Relaxed structures: R-3m KPrS2(10-14) on Fm-3m SrS(100)

1 cell of KPrS2(10-14) on 2 of SrS(100), with [1-210] along [011]; the film is strained by +1.3% and −2.8% in the plane and +0.6% along its normal. The learned potential PET-MAD placed the film on the substrate, for up to three pairs of terminations. DFT then relaxed up to 6 Å on each side of the interface, with the rest of the substrate held and the rest of the film rigid, and the same atoms of each slab alone.

The interface (6 K, 6 Pr, 24 S and 12 Sr atoms), relaxed in r2SCAN+rVV10:
48
Lattice="4.2603 0 0 0 8.5205 0 0 0 48" pbc="T T F"
S 0.004 0.003 7.246
S 0.004 4.264 7.246
Sr 2.134 2.133 7.292
Sr 2.134 6.393 7.292
Sr 0.005 0.004 10.234
S 2.133 2.134 10.25
Sr 0.005 4.264 10.234
S 2.133 6.395 10.25
S 0 0 13.256
Sr 2.13 2.13 13.256
S 0 4.26 13.256
Sr 2.13 6.39 13.256
Sr 0 0 16.269
S 2.13 2.13 16.269
Sr 0 4.26 16.269
S 2.13 6.39 16.269
S 0.004 0.019 19.278
Sr 2.134 2.138 19.284
S 0.004 4.249 19.292
Sr 2.134 6.39 19.27
S 2.138 6.389 22.225
Sr 0.008 4.315 22.316
Sr 0.008 8.48 22.282
S 2.139 2.155 22.361
S 0.013 0.208 25.231
Pr 2.144 2.071 25.289
S 0.014 4.062 25.392
K 2.144 6.412 25.36
S 2.147 2.222 28.17
Pr 0.018 4.132 28.32
K 0.019 8.405 28.367
S 2.148 6.064 28.515
S 0.02 4.138 31.203
K 2.148 1.834 31.375
Pr 2.148 6.094 31.376
S 0.016 8.053 31.549
S 2.15 6.1 34.255
K 0.018 3.796 34.427
Pr 0.018 8.056 34.428
S 2.146 1.494 34.601
S 0.017 8.144 37.342
Pr 2.147 1.544 37.521
K 2.147 5.842 37.506
S 0.014 3.522 37.638
S 2.15 1.698 40.391
Pr 0.015 3.69 40.442
K 0.02 7.841 40.638
S 2.147 5.497 40.695

The strained slab of R-3m KPrS2(10-14) alone (6 K, 6 Pr and 12 S atoms), relaxed in r2SCAN+rVV10:
24
Lattice="4.2603 0 0 0 8.5205 0 0 0 28.8" pbc="T T F"
S 0.027 0.307 6.646
K 2.157 6.455 6.654
S 0.028 4.08 6.949
Pr 2.158 2.103 6.962
S 2.158 2.255 9.715
Pr 0.027 4.223 9.805
K 0.027 8.43 9.828
S 2.158 6.124 9.983
S 0.029 4.208 12.7
K 2.157 1.904 12.872
Pr 2.157 6.164 12.873
S 0.025 8.123 13.045
S 2.159 6.17 15.752
K 0.027 3.866 15.924
Pr 0.027 8.126 15.925
S 2.155 1.564 16.098
S 0.026 8.214 18.839
Pr 2.156 1.614 19.018
K 2.157 5.912 19.002
S 0.024 3.592 19.135
S 2.16 1.768 21.888
Pr 0.025 3.76 21.938
K 0.029 7.911 22.135
S 2.156 5.566 22.192
